Relaxed structures from a DFT study of the Ni vacancy at the 1/2⟨110⟩ edge dislocation in Ni (Fm-3m)

They can include metastable forms and reference structures, such as a clean host or a free molecule. Learned potentials proposed many of the starting structures, and made any amorphous part.

The defect in the dipole's cell (Ni743, net moment 478.1 μB), relaxed in RPBE with the first 502 atoms held:
743
Lattice="39.1815 0 0 0.065 24.6281 2.177 0 0 8.7077" pbc="T T T"
Ni 5.108 1.244 0.644
Ni 7.734 1.296 0.631
Ni 10.379 1.299 0.629
Ni 13.014 1.258 0.639
Ni 28.683 6.847 0.636
Ni 23.668 6.92 0.636
Ni 26.174 6.865 0.636
Ni 31.193 6.863 0.636
Ni 33.701 6.915 0.635
Ni 21.172 7.009 0.636
Ni 36.202 7.001 0.634
Ni 18.698 7.128 0.649
Ni 38.684 7.111 0.64
Ni 31.269 0.728 0.726
Ni 33.866 0.796 0.716
Ni 36.464 0.9 0.699
Ni 18.248 1.038 0.679
Ni 39.068 1.021 0.682
Ni 2.495 1.144 0.663
Ni 15.633 1.165 0.658
Ni 1.95 7.242 0.672
Ni 16.267 7.271 0.694
Ni 4.35 7.377 0.751
Ni 13.881 7.39 0.792
Ni 6.726 7.414 0.866
Ni 9.112 7.386 0.933
Ni 11.504 7.396 0.901
Ni 17.029 3.124 1.344
Ni 3.725 3.226 1.322
Ni 14.4 3.247 1.309
Ni 6.372 3.305 1.284
Ni 9.052 3.316 1.261
Ni 11.738 3.307 1.273
Ni 24.807 2.797 1.403
Ni 27.382 2.752 1.409
Ni 29.956 2.751 1.409
Ni 32.53 2.794 1.404
Ni 22.227 2.881 1.39
Ni 35.106 2.874 1.392
Ni 19.637 2.994 1.37
Ni 37.691 2.981 1.375
Ni 1.107 3.103 1.352
Ni 32.411 8.943 1.363
Ni 34.887 9.013 1.372
Ni 37.35 9.117 1.386
Ni 0.614 9.246 1.412
Ni 17.6 9.268 1.424
Ni 3.046 9.382 1.454
Ni 15.171 9.404 1.471
Ni 5.475 9.473 1.51
Ni 12.743 9.474 1.529
Ni 37.196 15.342 1.452
Ni 0.458 15.472 1.48
Ni 2.919 15.581 1.495
Ni 5.393 15.655 1.505
Ni 7.874 15.692 1.512
Ni 10.355 15.694 1.513
Ni 12.835 15.663 1.506
Ni 7.901 9.487 1.557
Ni 10.321 9.48 1.565
Ni 7.706 5.32 1.839
Ni 10.4 5.315 1.826
Ni 4.979 5.29 1.928
Ni 13.115 5.297 1.888
Ni 18.449 5.08 2.047
Ni 2.304 5.186 2.016
Ni 15.824 5.208 1.991
Ni 26.131 4.813 2.101
Ni 28.675 4.793 2.104
Ni 31.219 4.811 2.102
Ni 23.583 4.872 2.093
Ni 33.765 4.868 2.095
Ni 21.026 4.964 2.076
Ni 36.318 4.956 2.081
Ni 38.884 5.065 2.058
Ni 33.618 11.035 2.101
Ni 36.073 11.129 2.122
Ni 38.519 11.255 2.146
Ni 6.521 23.87 2.143
Ni 9.123 23.899 2.14
Ni 11.729 23.88 2.143
Ni 1.777 11.389 2.175
Ni 16.441 11.41 2.183
Ni 4.22 11.498 2.208
Ni 13.998 11.509 2.219
Ni 6.668 11.551 2.242
Ni 35.863 17.345 2.189
Ni 38.304 17.478 2.225
Ni 1.602 17.592 2.234
Ni 4.101 17.68 2.233
Ni 6.608 17.737 2.232
Ni 11.627 17.743 2.233
Ni 14.134 17.693 2.233
Ni 9.118 17.758 2.233
Ni 35.293 23.446 2.207
Ni 37.903 23.568 2.189
Ni 1.325 23.69 2.171
Ni 16.931 23.709 2.169
Ni 3.924 23.797 2.155
Ni 14.329 23.814 2.152
Ni 9.111 11.559 2.261
Ni 11.552 11.55 2.251
Ni 1.19 1.083 2.85
Ni 16.941 1.103 2.846
Ni 3.801 1.199 2.83
Ni 14.324 1.217 2.825
Ni 6.419 1.277 2.813
Ni 9.055 1.302 2.806
Ni 11.7 1.285 2.81
Ni 29.938 6.85 2.813
Ni 24.92 6.888 2.813
Ni 27.428 6.852 2.813
Ni 32.447 6.885 2.813
Ni 22.418 6.961 2.812
Ni 34.953 6.954 2.812
Ni 19.931 7.065 2.817
Ni 37.446 7.053 2.812
Ni 0.732 7.174 2.829
Ni 17.476 7.196 2.843
Ni 34.812 13.142 2.85
Ni 32.568 0.757 2.899
Ni 35.164 0.845 2.885
Ni 37.765 0.959 2.868
Ni 3.156 7.313 2.882
Ni 15.07 7.342 2.914
Ni 37.253 13.266 2.881
Ni 0.512 13.399 2.909
Ni 2.961 13.516 2.931
Ni 15.26 13.531 2.935
Ni 5.305 19.762 2.947
Ni 7.85 19.805 2.942
Ni 10.393 19.809 2.942
Ni 12.938 19.773 2.947
Ni 5.539 7.412 2.986
Ni 12.693 7.405 3.028
Ni 5.42 13.593 2.951
Ni 7.882 13.627 2.967
Ni 10.342 13.628 2.97
Ni 12.802 13.6 2.956
Ni 36.792 19.465 3.01
Ni 0.195 19.583 2.977
Ni 2.755 19.685 2.958
Ni 7.917 7.398 3.088
Ni 10.31 7.385 3.107
Ni 7.709 3.316 3.446
Ni 10.396 3.313 3.439
Ni 38.988 3.041 3.541
Ni 18.335 3.058 3.535
Ni 2.413 3.166 3.515
Ni 15.718 3.189 3.505
Ni 5.044 3.275 3.48
Ni 13.074 3.287 3.467
Ni 31.171 8.923 3.536
Ni 33.65 8.973 3.544
Ni 28.669 2.746 3.586
Ni 23.518 2.835 3.574
Ni 26.095 2.769 3.584
Ni 31.243 2.767 3.585
Ni 33.817 2.83 3.576
Ni 20.934 2.935 3.558
Ni 36.397 2.925 3.561
Ni 36.121 9.061 3.555
Ni 18.818 9.197 3.583
Ni 38.576 9.179 3.574
Ni 1.832 9.315 3.608
Ni 16.385 9.34 3.623
Ni 35.98 15.273 3.609
Ni 38.416 15.409 3.645
Ni 3.975 21.765 3.647
Ni 6.55 21.832 3.638
Ni 11.697 21.841 3.638
Ni 14.274 21.78 3.647
Ni 9.123 21.859 3.636
Ni 4.26 9.437 3.658
Ni 13.957 9.45 3.677
Ni 6.689 9.487 3.714
Ni 9.111 9.482 3.743
Ni 11.531 9.481 3.729
Ni 1.686 15.53 3.666
Ni 4.155 15.623 3.677
Ni 14.072 15.634 3.678
Ni 6.633 15.678 3.686
Ni 9.115 15.697 3.69
Ni 11.595 15.683 3.687
Ni 35.373 21.423 3.711
Ni 37.983 21.548 3.684
Ni 1.394 21.666 3.663
Ni 9.055 5.318 4.001
Ni 11.751 5.312 4.023
Ni 6.346 5.315 4.052
Ni 14.48 5.262 4.12
Ni 19.742 5.019 4.241
Ni 37.598 5.008 4.248
Ni 0.997 5.125 4.218
Ni 17.145 5.144 4.201
Ni 3.63 5.245 4.156
Ni 24.858 4.838 4.275
Ni 27.404 4.798 4.28
Ni 29.947 4.797 4.28
Ni 32.491 4.835 4.277
Ni 22.306 4.915 4.263
Ni 35.04 4.909 4.266
Ni 34.847 11.077 4.288
Ni 37.297 11.19 4.31
Ni 0.557 11.322 4.337
Ni 2.625 23.747 4.339
Ni 5.222 23.839 4.325
Ni 15.63 23.765 4.337
Ni 7.821 23.89 4.318
Ni 10.426 23.895 4.318
Ni 13.029 23.852 4.323
Ni 2.998 11.449 4.368
Ni 5.444 11.532 4.402
Ni 12.774 11.536 4.413
Ni 15.22 11.467 4.377
Ni 7.89 11.559 4.431
Ni 10.331 11.557 4.436
Ni 37.078 17.414 4.389
Ni 0.359 17.538 4.409
Ni 2.849 17.64 4.411
Ni 5.354 17.713 4.409
Ni 12.881 17.723 4.41
Ni 7.863 17.752 4.409
Ni 10.373 17.755 4.41
Ni 33.986 23.393 4.394
Ni 36.598 23.506 4.375
Ni 39.206 23.63 4.357
Ni 18.248 1.038 5.032
Ni 39.068 1.021 5.036
Ni 2.495 1.144 5.017
Ni 5.109 1.244 4.998
Ni 15.633 1.165 5.012
Ni 7.734 1.296 4.985
Ni 10.379 1.299 4.983
Ni 13.014 1.258 4.993
Ni 28.683 6.847 4.99
Ni 23.668 6.92 4.989
Ni 26.174 6.865 4.99
Ni 31.193 6.863 4.99
Ni 33.701 6.915 4.989
Ni 21.172 7.009 4.99
Ni 36.202 7.001 4.988
Ni 18.698 7.128 5.003
Ni 38.684 7.111 4.994
Ni 1.95 7.242 5.026
Ni 16.267 7.271 5.048
Ni 36.033 13.2 5.043
Ni 31.269 0.728 5.08
Ni 33.866 0.796 5.069
Ni 36.464 0.9 5.053
Ni 4.35 7.376 5.105
Ni 13.881 7.39 5.146
Ni 38.473 13.333 5.073
Ni 1.735 13.461 5.097
Ni 4.189 13.56 5.118
Ni 6.651 13.615 5.137
Ni 9.112 13.63 5.148
Ni 11.572 13.618 5.142
Ni 14.032 13.571 5.123
Ni 1.477 19.636 5.143
Ni 4.031 19.727 5.128
Ni 14.212 19.741 5.128
Ni 6.578 19.788 5.12
Ni 9.122 19.812 5.119
Ni 11.665 19.796 5.121
Ni 6.726 7.414 5.22
Ni 35.48 19.403 5.214
Ni 38.089 19.525 5.168
Ni 9.112 7.386 5.287
Ni 11.504 7.395 5.255
Ni 6.372 3.305 5.638
Ni 9.051 3.316 5.615
Ni 11.738 3.307 5.626
Ni 22.227 2.881 5.744
Ni 35.106 2.874 5.746
Ni 19.637 2.994 5.724
Ni 37.691 2.981 5.728
Ni 1.107 3.103 5.706
Ni 17.029 3.124 5.698
Ni 3.725 3.226 5.675
Ni 14.4 3.247 5.663
Ni 32.411 8.943 5.716
Ni 34.887 9.013 5.726
Ni 37.35 9.117 5.739
Ni 24.807 2.797 5.757
Ni 27.382 2.752 5.762
Ni 29.956 2.751 5.763
Ni 32.53 2.794 5.758
Ni 0.614 9.246 5.765
Ni 17.6 9.268 5.778
Ni 3.046 9.382 5.808
Ni 15.171 9.404 5.825
Ni 37.196 15.342 5.806
Ni 0.458 15.472 5.834
Ni 2.919 15.581 5.849
Ni 0.1 21.609 5.85
Ni 2.686 21.719 5.832
Ni 15.564 21.736 5.831
Ni 5.263 21.803 5.819
Ni 12.985 21.815 5.818
Ni 7.837 21.851 5.813
Ni 10.41 21.855 5.814
Ni 5.475 9.473 5.864
Ni 7.901 9.487 5.911
Ni 10.321 9.48 5.919
Ni 12.743 9.474 5.883
Ni 5.393 15.655 5.858
Ni 7.874 15.692 5.866
Ni 10.355 15.694 5.867
Ni 12.835 15.663 5.86
Ni 36.681 21.485 5.874
Ni 7.706 5.32 6.193
Ni 10.4 5.315 6.18
Ni 13.115 5.297 6.241
Ni 15.824 5.208 6.345
Ni 4.98 5.29 6.282
Ni 23.583 4.872 6.447
Ni 33.765 4.868 6.449
Ni 21.026 4.964 6.43
Ni 36.318 4.956 6.435
Ni 18.449 5.08 6.401
Ni 38.884 5.065 6.412
Ni 2.304 5.186 6.37
Ni 26.131 4.813 6.455
Ni 28.675 4.793 6.458
Ni 31.219 4.811 6.456
Ni 33.618 11.035 6.455
Ni 36.073 11.129 6.476
Ni 38.519 11.255 6.5
Ni 1.777 11.389 6.529
Ni 16.441 11.41 6.537
Ni 35.863 17.345 6.543
Ni 37.903 23.568 6.542
Ni 1.325 23.69 6.525
Ni 16.931 23.709 6.523
Ni 3.924 23.797 6.508
Ni 14.329 23.814 6.506
Ni 6.521 23.87 6.497
Ni 9.123 23.899 6.494
Ni 11.729 23.88 6.496
Ni 4.22 11.498 6.562
Ni 13.998 11.509 6.572
Ni 6.668 11.551 6.596
Ni 9.111 11.559 6.614
Ni 11.552 11.55 6.605
Ni 38.304 17.478 6.579
Ni 1.602 17.592 6.588
Ni 4.101 17.68 6.587
Ni 6.608 17.737 6.586
Ni 11.627 17.743 6.587
Ni 14.134 17.693 6.587
Ni 9.118 17.758 6.587
Ni 35.293 23.446 6.561
Ni 35.164 0.845 7.239
Ni 37.765 0.959 7.222
Ni 1.19 1.083 7.204
Ni 16.941 1.103 7.2
Ni 3.801 1.199 7.184
Ni 14.324 1.217 7.179
Ni 6.419 1.277 7.167
Ni 9.056 1.302 7.16
Ni 11.699 1.285 7.164
Ni 29.938 6.85 7.167
Ni 24.92 6.888 7.167
Ni 27.428 6.852 7.167
Ni 32.447 6.885 7.167
Ni 22.418 6.961 7.166
Ni 34.953 6.954 7.166
Ni 19.931 7.065 7.171
Ni 37.446 7.053 7.167
Ni 0.732 7.174 7.183
Ni 17.476 7.196 7.197
Ni 3.156 7.313 7.236
Ni 34.812 13.142 7.204
Ni 37.253 13.266 7.235
Ni 32.568 0.757 7.253
Ni 15.07 7.342 7.268
Ni 5.539 7.412 7.34
Ni 0.512 13.399 7.263
Ni 2.961 13.516 7.285
Ni 15.26 13.531 7.289
Ni 5.42 13.593 7.305
Ni 7.882 13.627 7.321
Ni 10.342 13.628 7.324
Ni 12.802 13.6 7.31
Ni 0.195 19.583 7.331
Ni 2.755 19.685 7.312
Ni 5.305 19.762 7.3
Ni 7.85 19.805 7.296
Ni 10.393 19.809 7.296
Ni 12.938 19.773 7.301
Ni 7.917 7.398 7.442
Ni 12.694 7.405 7.382
Ni 36.792 19.465 7.364
Ni 10.31 7.385 7.461
Ni 5.044 3.275 7.834
Ni 7.709 3.316 7.8
Ni 10.396 3.314 7.793
Ni 13.074 3.287 7.821
Ni 28.669 2.746 7.94
Ni 23.518 2.835 7.928
Ni 26.095 2.769 7.938
Ni 31.243 2.767 7.939
Ni 33.817 2.83 7.93
Ni 20.934 2.935 7.912
Ni 36.397 2.925 7.915
Ni 38.988 3.041 7.895
Ni 18.335 3.058 7.889
Ni 2.413 3.167 7.869
Ni 15.718 3.19 7.859
Ni 31.171 8.923 7.89
Ni 33.65 8.973 7.898
Ni 36.121 9.061 7.909
Ni 18.818 9.197 7.937
Ni 38.576 9.179 7.928
Ni 1.832 9.315 7.962
Ni 16.385 9.34 7.977
Ni 4.26 9.437 8.012
Ni 13.957 9.45 8.031
Ni 35.98 15.273 7.963
Ni 38.416 15.409 7.999
Ni 1.686 15.53 8.02
Ni 4.155 15.623 8.031
Ni 14.072 15.634 8.032
Ni 6.633 15.678 8.04
Ni 9.115 15.697 8.045
Ni 11.595 15.683 8.042
Ni 37.984 21.548 8.038
Ni 1.394 21.666 8.017
Ni 3.975 21.765 8.001
Ni 6.55 21.832 7.992
Ni 11.697 21.841 7.992
Ni 14.274 21.78 8.001
Ni 9.123 21.859 7.99
Ni 6.689 9.487 8.068
Ni 9.111 9.482 8.098
Ni 11.531 9.481 8.083
Ni 35.373 21.423 8.065
Ni 6.346 5.315 8.406
Ni 9.054 5.318 8.355
Ni 11.751 5.312 8.377
Ni 3.63 5.245 8.51
Ni 14.48 5.262 8.474
Ni 24.858 4.838 8.629
Ni 27.404 4.798 8.634
Ni 29.947 4.797 8.635
Ni 32.491 4.835 8.631
Ni 22.306 4.915 8.617
Ni 35.04 4.909 8.62
Ni 19.742 5.019 8.595
Ni 37.598 5.008 8.602
Ni 0.997 5.125 8.572
Ni 17.145 5.144 8.556
Ni 34.847 11.077 8.642
Ni 37.297 11.19 8.664
Ni 0.557 11.322 8.691
Ni 2.998 11.449 8.722
Ni 15.22 11.467 8.731
Ni 37.078 17.414 8.743
Ni 33.986 23.393 8.749
Ni 36.598 23.506 8.729
Ni 39.206 23.63 8.711
Ni 2.625 23.747 8.694
Ni 5.222 23.839 8.679
Ni 15.63 23.765 8.691
Ni 7.821 23.89 8.672
Ni 10.426 23.895 8.672
Ni 13.029 23.852 8.677
Ni 5.444 11.532 8.757
Ni 12.774 11.536 8.767
Ni 7.89 11.559 8.785
Ni 10.331 11.557 8.79
Ni 0.359 17.538 8.763
Ni 2.85 17.64 8.765
Ni 5.354 17.713 8.763
Ni 12.881 17.723 8.764
Ni 7.863 17.752 8.763
Ni 10.373 17.755 8.764
Ni 36.033 13.2 9.397
Ni 38.473 13.333 9.427
Ni 1.735 13.461 9.452
Ni 4.189 13.56 9.472
Ni 6.651 13.615 9.491
Ni 9.112 13.63 9.502
Ni 11.572 13.618 9.496
Ni 14.032 13.571 9.477
Ni 38.089 19.525 9.522
Ni 1.477 19.636 9.497
Ni 4.031 19.727 9.482
Ni 14.212 19.741 9.482
Ni 6.578 19.788 9.475
Ni 9.121 19.812 9.473
Ni 11.665 19.796 9.475
Ni 35.48 19.403 9.569
Ni 36.681 21.485 10.228
Ni 0.1 21.609 10.204
Ni 2.686 21.719 10.186
Ni 15.564 21.736 10.185
Ni 5.263 21.803 10.173
Ni 12.985 21.815 10.173
Ni 7.837 21.851 10.168
Ni 10.41 21.855 10.168
Ni 26.058 0.726 0.725
Ni 28.661 0.701 0.726
Ni 23.461 0.799 0.714
Ni 20.861 0.907 0.695
Ni 25.06 15.15 1.339
Ni 32.329 15.129 1.349
Ni 24.97 8.948 1.364
Ni 27.449 8.914 1.356
Ni 29.93 8.912 1.356
Ni 22.497 9.02 1.376
Ni 20.04 9.132 1.393
Ni 22.649 15.219 1.415
Ni 34.762 15.209 1.407
Ni 20.22 15.36 1.463
Ni 17.776 15.491 1.487
Ni 15.312 15.596 1.498
Ni 26.259 17.218 1.898
Ni 28.671 17.226 1.907
Ni 31.074 17.194 1.981
Ni 23.774 11.04 2.105
Ni 26.234 10.993 2.082
Ni 28.694 10.976 2.073
Ni 31.156 10.987 2.082
Ni 21.322 11.141 2.128
Ni 33.458 17.217 2.1
Ni 18.88 11.275 2.155
Ni 23.935 17.189 2.154
Ni 21.571 17.356 2.216
Ni 19.127 17.494 2.236
Ni 16.64 17.607 2.237
Ni 24.771 23.344 2.225
Ni 27.394 23.297 2.232
Ni 30.046 23.305 2.235
Ni 22.163 23.442 2.201
Ni 32.676 23.351 2.225
Ni 19.541 23.581 2.186
Ni 29.918 13.046 2.786
Ni 25.033 13.073 2.815
Ni 27.477 13.052 2.784
Ni 32.364 13.068 2.814
Ni 27.36 0.709 2.904
Ni 29.965 0.709 2.903
Ni 24.76 0.758 2.898
Ni 22.16 0.852 2.883
Ni 19.555 0.973 2.864
Ni 22.589 13.149 2.857
Ni 20.152 13.284 2.89
Ni 17.712 13.42 2.916
Ni 20.64 19.477 3.009
Ni 18.051 19.598 2.977
Ni 15.489 19.7 2.957
Ni 23.295 19.342 3.079
Ni 34.148 19.347 3.075
Ni 25.999 19.277 3.168
Ni 28.728 19.288 3.208
Ni 31.427 19.287 3.174
Ni 26.209 8.926 3.536
Ni 28.689 8.909 3.532
Ni 23.732 8.979 3.547
Ni 26.279 15.128 3.487
Ni 28.698 15.124 3.47
Ni 31.119 15.117 3.498
Ni 21.266 9.073 3.561
Ni 23.857 15.152 3.571
Ni 33.549 15.157 3.556
Ni 21.437 15.289 3.624
Ni 19.002 15.429 3.656
Ni 16.545 15.547 3.671
Ni 24.704 21.316 3.749
Ni 32.737 21.32 3.744
Ni 22.07 21.428 3.705
Ni 19.453 21.563 3.682
Ni 16.857 21.683 3.662
Ni 27.369 21.28 3.768
Ni 30.067 21.288 3.773
Ni 27.499 17.223 4.075
Ni 29.893 17.211 4.111
Ni 25.136 17.185 4.224
Ni 32.274 17.189 4.217
Ni 25.004 11.012 4.269
Ni 27.464 10.98 4.252
Ni 29.925 10.977 4.253
Ni 32.387 11.006 4.269
Ni 22.547 11.086 4.294
Ni 20.101 11.208 4.318
Ni 17.662 11.346 4.346
Ni 34.657 17.274 4.328
Ni 22.778 17.285 4.384
Ni 20.356 17.432 4.411
Ni 17.886 17.555 4.416
Ni 15.389 17.654 4.413
Ni 26.083 23.317 4.411
Ni 28.72 23.297 4.412
Ni 31.364 23.322 4.409
Ni 23.463 23.397 4.392
Ni 20.849 23.516 4.371
Ni 18.235 23.647 4.354
Ni 28.697 13.046 4.959
Ni 23.812 13.102 5.017
Ni 26.256 13.057 4.973
Ni 31.139 13.052 4.976
Ni 33.588 13.098 5.01
Ni 26.058 0.726 5.079
Ni 28.662 0.703 5.081
Ni 23.461 0.799 5.069
Ni 20.858 0.911 5.051
Ni 21.373 13.22 5.052
Ni 18.935 13.356 5.082
Ni 16.489 13.481 5.104
Ni 16.767 19.653 5.144
Ni 21.939 19.42 5.211
Ni 19.336 19.543 5.168
Ni 24.64 19.297 5.318
Ni 32.792 19.306 5.304
Ni 27.368 19.283 5.375
Ni 30.065 19.284 5.382
Ni 24.97 8.948 5.718
Ni 27.449 8.914 5.71
Ni 29.929 8.914 5.711
Ni 22.498 9.021 5.73
Ni 20.04 9.134 5.747
Ni 25.074 15.134 5.712
Ni 27.491 15.121 5.653
Ni 29.906 15.121 5.658
Ni 32.332 15.128 5.704
Ni 22.658 15.227 5.785
Ni 34.763 15.209 5.762
Ni 20.23 15.366 5.822
Ni 17.78 15.493 5.843
Ni 18.151 21.627 5.849
Ni 15.313 15.597 5.853
Ni 26.034 21.284 5.941
Ni 31.405 21.295 5.938
Ni 23.378 21.368 5.902
Ni 34.058 21.365 5.903
Ni 20.754 21.501 5.872
Ni 28.717 21.284 5.954
Ni 26.339 17.192 6.3
Ni 28.699 17.223 6.265
Ni 31.085 17.195 6.337
Ni 26.234 10.992 6.437
Ni 28.691 10.982 6.429
Ni 31.154 10.989 6.437
Ni 23.775 11.04 6.46
Ni 21.324 11.146 6.483
Ni 18.881 11.277 6.509
Ni 33.463 17.218 6.456
Ni 19.539 23.584 6.54
Ni 24.025 17.218 6.551
Ni 21.605 17.37 6.579
Ni 19.138 17.497 6.592
Ni 16.644 17.608 6.593
Ni 24.771 23.346 6.58
Ni 27.399 23.302 6.59
Ni 30.045 23.304 6.588
Ni 32.676 23.351 6.579
Ni 22.154 23.454 6.561
Ni 27.471 13.062 7.143
Ni 29.913 13.053 7.142
Ni 22.162 0.849 7.236
Ni 19.554 0.973 7.219
Ni 25.034 13.077 7.172
Ni 32.362 13.07 7.169
Ni 22.591 13.152 7.212
Ni 20.154 13.288 7.245
Ni 27.358 0.707 7.257
Ni 29.964 0.708 7.257
Ni 24.759 0.756 7.252
Ni 17.713 13.421 7.27
Ni 18.051 19.6 7.332
Ni 15.489 19.7 7.312
Ni 34.149 19.348 7.428
Ni 23.26 19.351 7.42
Ni 20.632 19.482 7.364
Ni 25.992 19.238 7.536
Ni 31.422 19.289 7.528
Ni 28.701 19.282 7.565
Ni 28.677 15.14 7.829
Ni 26.209 8.928 7.89
Ni 28.689 8.91 7.886
Ni 23.733 8.979 7.901
Ni 21.266 9.073 7.914
Ni 31.109 15.121 7.853
Ni 23.869 15.161 7.927
Ni 26.251 15.168 7.859
Ni 33.544 15.159 7.911
Ni 21.45 15.299 7.979
Ni 19.008 15.431 8.009
Ni 16.548 15.548 8.025
Ni 19.451 21.565 8.038
Ni 16.856 21.683 8.016
Ni 24.7 21.292 8.095
Ni 27.361 21.275 8.126
Ni 30.06 21.284 8.125
Ni 32.736 21.32 8.097
Ni 22.063 21.431 8.066
Ni 27.4 17.235 8.455
Ni 29.855 17.215 8.467
Ni 25.004 11.015 8.625
Ni 27.463 10.984 8.607
Ni 29.923 10.98 8.607
Ni 32.386 11.007 8.622
Ni 22.547 11.085 8.648
Ni 32.253 17.191 8.57
Ni 20.1 11.207 8.671
Ni 17.661 11.345 8.699
Ni 22.9 17.285 8.717
Ni 34.649 17.276 8.682
Ni 23.466 23.388 8.746
Ni 20.846 23.517 8.727
Ni 18.234 23.648 8.709
Ni 20.4 17.432 8.76
Ni 17.906 17.554 8.769
Ni 15.395 17.654 8.766
Ni 26.077 23.312 8.762
Ni 28.718 23.295 8.765
Ni 31.363 23.32 8.761
Ni 26.253 13.069 9.327
Ni 28.694 13.053 9.314
Ni 31.138 13.054 9.329
Ni 23.81 13.104 9.369
Ni 33.587 13.098 9.363
Ni 21.37 13.215 9.404
Ni 18.933 13.353 9.435
Ni 16.488 13.48 9.457
Ni 19.346 19.538 9.523
Ni 16.77 19.651 9.497
Ni 24.653 19.192 9.617
Ni 21.964 19.398 9.566
Ni 27.374 19.287 9.737
Ni 30.069 19.285 9.732
Ni 32.793 19.306 9.655
Ni 27.474 15.139 10.003
Ni 29.9 15.123 10.01
Ni 20.761 21.492 10.225
Ni 18.153 21.624 10.202
Ni 23.4 21.337 10.25
Ni 26.017 21.271 10.284
Ni 28.721 21.287 10.308
Ni 31.406 21.295 10.291
Ni 34.058 21.365 10.257
